Relaxed crystal structures

Ba2PbUO6 (Fm-3m), relaxed in r2SCAN+rVV10:
{"group": "Fm-3m", "cell": {"a": 8.924}, "sites": [["Ba", "8c", 0.25, 0.25, 0.25], ["Pb", "4a", 0, 0, 0], ["U", "4b", 0.5, 0.5, 0.5], ["O", "24e", 0.268, 0, 0]]}

Ba2PbUO6 (R-3), relaxed in r2SCAN+rVV10:
{"group": "R-3", "cell": {"a": 6.356, "c": 14.929}, "sites": [["Ba", "6c", 0, 0, 0.2531], ["Pb", "3a", 0, 0, 0], ["U", "3b", 0, 0, 0.5], ["O", "18f", 0.2708, 0.3716, 0.0871]]}

Pb5Te4Se (I4/mmm), relaxed in r2SCAN+rVV10:
{"group": "I4/mmm", "cell": {"a": 4.547, "c": 32.092}, "sites": [["Pb", "2a", 0, 0, 0], ["Pb", "4e", 0, 0, 0.2013], ["Pb", "4e", 0, 0, 0.4045], ["Te", "4e", 0, 0, 0.0998], ["Te", "4e", 0, 0, 0.3019], ["Se", "2b", 0, 0, 0.5]]}

Pb4SnS5 (I4/mmm), relaxed in r2SCAN+rVV10:
{"group": "I4/mmm", "cell": {"a": 4.181, "c": 29.56}, "sites": [["Pb", "4e", 0, 0, 0.1997], ["Pb", "4e", 0, 0, 0.4008], ["Sn", "2a", 0, 0, 0], ["S", "2b", 0, 0, 0.5], ["S", "4e", 0, 0, 0.0977], ["S", "4e", 0, 0, 0.2995]]}

Pb4SnS5 (R-3m), relaxed in r2SCAN+rVV10:
{"group": "R-3m", "cell": {"a": 4.18, "c": 51.197}, "sites": [["Pb", "6c", 0, 0, 0.2004], ["Pb", "6c", 0, 0, 0.3989], ["Sn", "3a", 0, 0, 0], ["S", "3b", 0, 0, 0.5], ["S", "6c", 0, 0, 0.0993], ["S", "6c", 0, 0, 0.3017]]}
